Relaxed structures from a DFT study of MgCp2 adsorbed on Ru(0001), with a full layer of H in fcc hollows

They can include metastable forms and reference structures, such as a clean host or a free molecule. Learned potentials proposed many of the starting structures, and made any amorphous part.

A slab (C10H26MgRu64), relaxed in r2SCAN+rVV10 with the first 32 atoms held:
101
Lattice="10.788 0 0 -5.394 9.3427 0 0 0 28" pbc="T T F"
Ru 0 1.557 5
Ru 2.697 1.557 5
Ru 5.394 1.557 5
Ru 8.091 1.557 5
Ru -1.349 3.893 5
Ru 1.349 3.893 5
Ru 4.045 3.893 5
Ru 6.743 3.893 5
Ru -2.697 6.229 5
Ru 0 6.229 5
Ru 2.697 6.229 5
Ru 5.394 6.229 5
Ru -4.045 8.564 5
Ru -1.349 8.564 5
Ru 1.349 8.564 5
Ru 4.045 8.564 5
Ru 1.349 0.779 7.126
Ru 4.045 0.779 7.126
Ru 6.743 0.779 7.126
Ru 9.44 0.779 7.126
Ru 0 3.114 7.126
Ru 2.697 3.114 7.126
Ru 5.394 3.114 7.126
Ru 8.091 3.114 7.126
Ru -1.349 5.45 7.126
Ru 1.349 5.45 7.126
Ru 4.045 5.45 7.126
Ru 6.743 5.45 7.126
Ru -2.697 7.786 7.126
Ru 0 7.786 7.126
Ru 2.697 7.786 7.126
Ru 5.394 7.786 7.126
Ru 0.006 1.554 9.235
Ru 2.703 1.554 9.232
Ru 5.399 1.556 9.23
Ru 8.097 1.554 9.232
Ru -1.344 3.89 9.231
Ru 1.354 3.889 9.231
Ru 4.051 3.89 9.23
Ru 6.747 3.889 9.231
Ru -2.693 6.226 9.232
Ru 0.005 6.226 9.232
Ru 2.703 6.226 9.232
Ru 5.399 6.225 9.231
Ru -4.042 8.562 9.237
Ru -1.344 8.562 9.232
Ru 1.353 8.562 9.231
Ru 4.051 8.561 9.236
Ru 1.355 0.774 11.339
Ru 4.052 0.774 11.338
Ru 6.751 0.774 11.338
Ru 9.449 0.774 11.338
Ru 0.008 3.112 11.336
Ru 2.704 3.11 11.338
Ru 5.402 3.11 11.337
Ru 8.099 3.109 11.338
Ru -1.341 5.446 11.336
Ru 1.356 5.446 11.336
Ru 4.052 5.446 11.338
Ru 6.75 5.447 11.338
Ru -2.687 7.78 11.336
Ru 0.007 7.782 11.336
Ru 2.703 7.78 11.336
Ru 5.402 7.783 11.339
H -1.339 2.344 12.367
H 4.051 2.327 12.375
H 6.755 2.329 12.376
H 1.358 2.35 12.367
H -2.69 4.665 12.374
H 0.009 4.666 12.374
H 2.711 4.664 12.374
H 5.405 4.672 12.375
H -4.023 6.989 12.364
H -1.336 7 12.375
H 1.358 7.002 12.374
H 4.038 6.992 12.367
H -5.385 9.337 12.356
H -2.67 9.335 12.364
H 0.009 9.339 12.374
H 2.695 9.332 12.367
C 1.02 0.726 14.933
H 1.775 1.498 14.913
H 5.239 6.942 14.905
C 5.395 8.011 14.93
H -3.169 8.191 14.87
C -4.137 8.67 14.916
C -0.385 0.931 14.967
H -0.886 1.889 14.97
H 3.315 8.822 14.964
C 4.38 9.004 14.965
Mg -5.177 9.183 16.935
C 1.454 0.025 18.884
H 2.519 0.206 18.872
C 9.972 0.358 18.942
C 0.44 1.016 18.918
H 0.598 2.084 18.937
H -4.068 7.14 18.878
H 4.062 7.53 18.946
C -4.569 8.097 18.886
C 4.816 8.302 18.922
H 9.005 0.837 18.982

A slab (C10H26MgRu64), relaxed in r2SCAN+rVV10 with the first 32 atoms held:
101
Lattice="10.788 0 0 -5.394 9.3427 0 0 0 28" pbc="T T F"
Ru 0 1.557 5
Ru 2.697 1.557 5
Ru 5.394 1.557 5
Ru 8.091 1.557 5
Ru -1.349 3.893 5
Ru 1.349 3.893 5
Ru 4.045 3.893 5
Ru 6.743 3.893 5
Ru -2.697 6.229 5
Ru 0 6.229 5
Ru 2.697 6.229 5
Ru 5.394 6.229 5
Ru -4.045 8.564 5
Ru -1.349 8.564 5
Ru 1.349 8.564 5
Ru 4.045 8.564 5
Ru 1.349 0.779 7.126
Ru 4.045 0.779 7.126
Ru 6.743 0.779 7.126
Ru 9.44 0.779 7.126
Ru 0 3.114 7.126
Ru 2.697 3.114 7.126
Ru 5.394 3.114 7.126
Ru 8.091 3.114 7.126
Ru -1.349 5.45 7.126
Ru 1.349 5.45 7.126
Ru 4.045 5.45 7.126
Ru 6.743 5.45 7.126
Ru -2.697 7.786 7.126
Ru 0 7.786 7.126
Ru 2.697 7.786 7.126
Ru 5.394 7.786 7.126
Ru 0.005 1.555 9.233
Ru 2.703 1.554 9.232
Ru 5.399 1.555 9.233
Ru 8.097 1.554 9.231
Ru -1.343 3.889 9.231
Ru 1.353 3.89 9.233
Ru 4.051 3.89 9.232
Ru 6.747 3.89 9.233
Ru -2.692 6.226 9.232
Ru 0.006 6.226 9.233
Ru 2.702 6.226 9.233
Ru 5.399 6.226 9.231
Ru -4.04 8.562 9.231
Ru -1.344 8.562 9.233
Ru 1.354 8.562 9.231
Ru 4.05 8.562 9.233
Ru 1.359 0.773 11.335
Ru 4.052 0.775 11.338
Ru 6.752 0.774 11.338
Ru 9.446 0.776 11.338
Ru 0.006 3.112 11.338
Ru 2.706 3.11 11.337
Ru 5.401 3.11 11.338
Ru 8.1 3.108 11.337
Ru -1.339 5.444 11.335
Ru 1.355 5.446 11.339
Ru 4.054 5.445 11.337
Ru 6.749 5.446 11.338
Ru -2.691 7.782 11.337
Ru 0.01 7.781 11.336
Ru 2.703 7.782 11.339
Ru 5.404 7.78 11.336
H -1.336 2.33 12.377
H 1.359 2.336 12.366
H 4.055 2.328 12.376
H 6.753 2.33 12.373
H -2.691 4.662 12.367
H 0.01 4.666 12.377
H 2.708 4.665 12.373
H 5.406 4.667 12.376
H -4.036 7.001 12.376
H -1.337 7 12.358
H 1.359 7.002 12.377
H 4.053 6.999 12.368
H -5.385 9.337 12.357
H -2.684 9.337 12.376
H 0.011 9.341 12.369
H 2.708 9.336 12.377
H 0.852 1.092 14.417
H -2.475 6.013 14.414
H -1.042 8.297 14.439
H 4.811 8.154 14.473
C 0.56 0.544 15.302
C -2.166 6.563 15.291
C -1.411 7.766 15.304
C 5.197 8.685 15.331
Mg -3.493 8.226 16.224
C 0.845 0.915 16.64
C -2.427 6.196 16.636
C -1.207 8.139 16.657
C 5.016 8.316 16.689
H 1.393 1.793 16.951
H -2.969 5.319 16.959
H 4.471 7.454 17.043
H -0.656 9.003 16.999
C -1.834 7.169 17.479
C -5.129 9.288 17.496
H -1.849 7.167 18.559
H -5.096 9.295 18.576

A slab (C10H26MgRu64), relaxed in r2SCAN+rVV10 with the first 32 atoms held:
101
Lattice="10.788 0 0 -5.394 9.3427 0 0 0 28" pbc="T T F"
Ru 0 1.557 5
Ru 2.697 1.557 5
Ru 5.394 1.557 5
Ru 8.091 1.557 5
Ru -1.349 3.893 5
Ru 1.349 3.893 5
Ru 4.045 3.893 5
Ru 6.743 3.893 5
Ru -2.697 6.229 5
Ru 0 6.229 5
Ru 2.697 6.229 5
Ru 5.394 6.229 5
Ru -4.045 8.564 5
Ru -1.349 8.564 5
Ru 1.349 8.564 5
Ru 4.045 8.564 5
Ru 1.349 0.779 7.126
Ru 4.045 0.779 7.126
Ru 6.743 0.779 7.126
Ru 9.44 0.779 7.126
Ru 0 3.114 7.126
Ru 2.697 3.114 7.126
Ru 5.394 3.114 7.126
Ru 8.091 3.114 7.126
Ru -1.349 5.45 7.126
Ru 1.349 5.45 7.126
Ru 4.045 5.45 7.126
Ru 6.743 5.45 7.126
Ru -2.697 7.786 7.126
Ru 0 7.786 7.126
Ru 2.697 7.786 7.126
Ru 5.394 7.786 7.126
Ru 0.005 1.554 9.231
Ru 2.702 1.555 9.232
Ru 5.4 1.554 9.232
Ru 8.096 1.555 9.233
Ru -1.344 3.89 9.233
Ru 1.354 3.89 9.231
Ru 4.05 3.891 9.232
Ru 6.748 3.89 9.231
Ru -2.692 6.225 9.231
Ru 0.005 6.226 9.233
Ru 2.702 6.226 9.233
Ru 5.399 6.226 9.233
Ru -4.041 8.562 9.232
Ru -1.343 8.561 9.232
Ru 1.353 8.562 9.233
Ru 4.051 8.561 9.232
Ru 1.355 0.775 11.337
Ru 4.056 0.774 11.334
Ru 6.749 0.775 11.339
Ru 9.448 0.774 11.336
Ru 0.009 3.11 11.334
Ru 2.704 3.111 11.338
Ru 5.403 3.11 11.337
Ru 8.098 3.111 11.338
Ru -1.342 5.447 11.338
Ru 1.357 5.446 11.338
Ru 4.053 5.446 11.338
Ru 6.752 5.444 11.337
Ru -2.688 7.78 11.334
Ru 0.007 7.782 11.338
Ru 2.705 7.781 11.338
Ru 5.401 7.782 11.338
H -1.342 2.331 12.365
H 1.365 2.325 12.372
H 4.056 2.337 12.367
H 6.752 2.329 12.376
H -2.686 4.667 12.377
H 0.009 4.67 12.37
H 2.706 4.664 12.376
H 5.406 4.665 12.373
H -4.04 6.998 12.368
H -1.338 7.002 12.375
H 1.36 7.001 12.373
H 4.057 7.003 12.376
H -5.377 9.335 12.374
H -2.69 9.338 12.356
H 0.01 9.336 12.375
H 2.705 9.336 12.371
H 3.642 1.032 14.415
H 0.082 3.085 14.402
H -3.132 8.058 14.45
H 9.51 0.758 14.498
C 3.296 0.509 15.295
C 9.883 1.315 15.346
C -0.187 2.539 15.296
C -2.825 8.631 15.313
Mg 1.213 0.935 16.231
C 3.507 0.912 16.637
C 0.094 2.938 16.627
C 9.723 0.959 16.709
C -3.061 8.284 16.667
H 0.615 3.837 16.922
H 4.041 1.796 16.956
H -3.579 7.401 17.013
H 9.208 0.084 17.079
C -0.449 1.962 17.5
C -2.482 9.287 17.485
H -0.409 1.983 18.58
H -2.485 9.305 18.565

A slab (C10H26MgRu64), relaxed in rev-vdW-DF2 with the first 32 atoms held:
101
Lattice="10.8452 0 0 -5.4226 9.3922 0 0 0 28.1484" pbc="T T F"
Ru 0 1.565 5.027
Ru 2.711 1.565 5.027
Ru 5.423 1.565 5.027
Ru 8.134 1.565 5.027
Ru -1.356 3.914 5.027
Ru 1.356 3.914 5.027
Ru 4.066 3.914 5.027
Ru 6.779 3.914 5.027
Ru -2.711 6.262 5.027
Ru 0 6.262 5.027
Ru 2.711 6.262 5.027
Ru 5.423 6.262 5.027
Ru -4.066 8.609 5.027
Ru -1.356 8.609 5.027
Ru 1.356 8.609 5.027
Ru 4.066 8.609 5.027
Ru 1.356 0.783 7.164
Ru 4.066 0.783 7.164
Ru 6.779 0.783 7.164
Ru 9.49 0.783 7.164
Ru 0 3.131 7.164
Ru 2.711 3.131 7.164
Ru 5.423 3.131 7.164
Ru 8.134 3.131 7.164
Ru -1.356 5.479 7.164
Ru 1.356 5.479 7.164
Ru 4.066 5.479 7.164
Ru 6.779 5.479 7.164
Ru -2.711 7.827 7.164
Ru 0 7.827 7.164
Ru 2.711 7.827 7.164
Ru 5.423 7.827 7.164
Ru 0.005 1.562 9.283
Ru 2.716 1.563 9.281
Ru 5.427 1.564 9.279
Ru 8.139 1.563 9.281
Ru -1.351 3.91 9.28
Ru 1.361 3.91 9.28
Ru 4.072 3.91 9.279
Ru 6.782 3.91 9.279
Ru -2.707 6.259 9.28
Ru 0.005 6.259 9.281
Ru 2.717 6.259 9.28
Ru 5.428 6.258 9.28
Ru -4.063 8.607 9.284
Ru -1.351 8.607 9.28
Ru 1.36 8.608 9.28
Ru 4.072 8.607 9.283
Ru 1.361 0.778 11.398
Ru 4.073 0.778 11.397
Ru 6.785 0.779 11.397
Ru 9.498 0.778 11.396
Ru 0.007 3.129 11.394
Ru 2.717 3.127 11.396
Ru 5.43 3.127 11.396
Ru 8.141 3.126 11.397
Ru -1.35 5.475 11.395
Ru 1.362 5.475 11.395
Ru 4.073 5.476 11.396
Ru 6.785 5.476 11.396
Ru -2.703 7.822 11.395
Ru 0.006 7.824 11.395
Ru 2.716 7.822 11.394
Ru 5.429 7.825 11.397
H 4.072 2.341 12.442
H 6.79 2.341 12.443
H -1.348 2.354 12.435
H 1.364 2.358 12.436
H -2.704 4.69 12.441
H 0.009 4.691 12.441
H 2.723 4.689 12.442
H 5.431 4.696 12.442
H -4.051 7.03 12.434
H -1.346 7.039 12.442
H 1.364 7.04 12.441
H 4.063 7.032 12.435
H -5.414 9.387 12.43
H -2.691 9.384 12.435
H 0.009 9.389 12.441
H 2.71 9.383 12.434
C 1.083 0.669 15.043
H 1.94 1.339 15.021
H -0.66 2.083 15.044
H 4.921 7.103 15.03
H -3.386 8.03 15.006
C 5.22 8.149 15.048
C -4.288 8.638 15.04
C -0.287 1.06 15.059
H 3.254 9.232 15.052
C 4.341 9.272 15.062
Mg -5.276 9.307 17.056
H 2.45 0.067 19.048
C 0.451 1.086 19.044
C 6.03 8.181 19.04
C 4.65 8.528 19.048
C -4.058 9.386 19.038
C 9.976 0.555 19.051
H 9.054 1.133 19.072
H 0.717 2.141 19.06
H 6.436 7.171 19.053
H 3.816 7.83 19.067

A slab (C10H26MgRu64), relaxed in vdW-DF2 with the first 32 atoms held:
101
Lattice="11.1785 0 0 -5.5893 9.6809 0 0 0 29.0136" pbc="T T F"
Ru 0 1.613 5.181
Ru 2.795 1.613 5.181
Ru 5.589 1.613 5.181
Ru 8.384 1.613 5.181
Ru -1.398 4.034 5.181
Ru 1.398 4.034 5.181
Ru 4.191 4.034 5.181
Ru 6.987 4.034 5.181
Ru -2.795 6.455 5.181
Ru 0 6.455 5.181
Ru 2.795 6.455 5.181
Ru 5.589 6.455 5.181
Ru -4.191 8.874 5.181
Ru -1.398 8.874 5.181
Ru 1.398 8.874 5.181
Ru 4.191 8.874 5.181
Ru 1.398 0.807 7.384
Ru 4.191 0.807 7.384
Ru 6.987 0.807 7.384
Ru 9.782 0.807 7.384
Ru 0 3.227 7.384
Ru 2.795 3.227 7.384
Ru 5.589 3.227 7.384
Ru 8.384 3.227 7.384
Ru -1.398 5.647 7.384
Ru 1.398 5.647 7.384
Ru 4.191 5.647 7.384
Ru 6.987 5.647 7.384
Ru -2.795 8.068 7.384
Ru 0 8.068 7.384
Ru 2.795 8.068 7.384
Ru 5.589 8.068 7.384
Ru 0.006 1.611 9.568
Ru 2.8 1.611 9.566
Ru 5.594 1.611 9.565
Ru 8.389 1.611 9.565
Ru -1.392 4.03 9.566
Ru 1.403 4.031 9.565
Ru 4.198 4.03 9.565
Ru 6.991 4.03 9.565
Ru -2.79 6.451 9.566
Ru 0.005 6.451 9.566
Ru 2.801 6.451 9.566
Ru 5.595 6.45 9.565
Ru -4.186 8.871 9.568
Ru -1.392 8.872 9.566
Ru 1.403 8.872 9.565
Ru 4.198 8.871 9.568
Ru 1.403 0.804 11.745
Ru 4.197 0.803 11.748
Ru 6.994 0.803 11.748
Ru 9.788 0.803 11.745
Ru 0.006 3.225 11.746
Ru 2.8 3.223 11.748
Ru 5.596 3.223 11.747
Ru 8.391 3.223 11.748
Ru -1.391 5.644 11.746
Ru 1.404 5.644 11.747
Ru 4.198 5.645 11.748
Ru 6.993 5.645 11.748
Ru -2.788 8.063 11.746
Ru 0.006 8.065 11.746
Ru 2.799 8.063 11.745
Ru 5.595 8.064 11.745
H -5.583 9.678 12.75
H -1.393 2.429 12.764
H 1.403 2.426 12.766
H 4.195 2.415 12.771
H 6.996 2.415 12.772
H -2.79 4.836 12.77
H 0.007 4.837 12.771
H 2.803 4.837 12.771
H 5.595 4.841 12.771
H -4.178 7.252 12.766
H -1.391 7.258 12.771
H 1.404 7.257 12.771
H 4.19 7.252 12.765
H -2.782 9.674 12.767
H 0.007 9.679 12.77
H 2.79 9.674 12.763
H 9.357 1.517 15.518
H 3.475 8.517 15.504
C 10.156 0.792 15.556
C 0.377 1.082 15.588
H 0.819 2.067 15.573
H 5.934 7.409 15.558
C 5.713 8.466 15.578
C 4.412 9.053 15.552
H -3.431 9.406 15.598
C -4.505 9.523 15.602
Mg 5.42 9.654 17.606
H 8.663 0.021 19.583
C 0.774 0.666 19.649
C -0.574 1.136 19.614
H -0.887 2.168 19.627
H 4.611 7.488 19.622
C 4.966 8.507 19.611
C -4.845 8.919 19.647
C 4.152 9.679 19.591
H 1.659 1.282 19.694
H -3.987 8.266 19.691
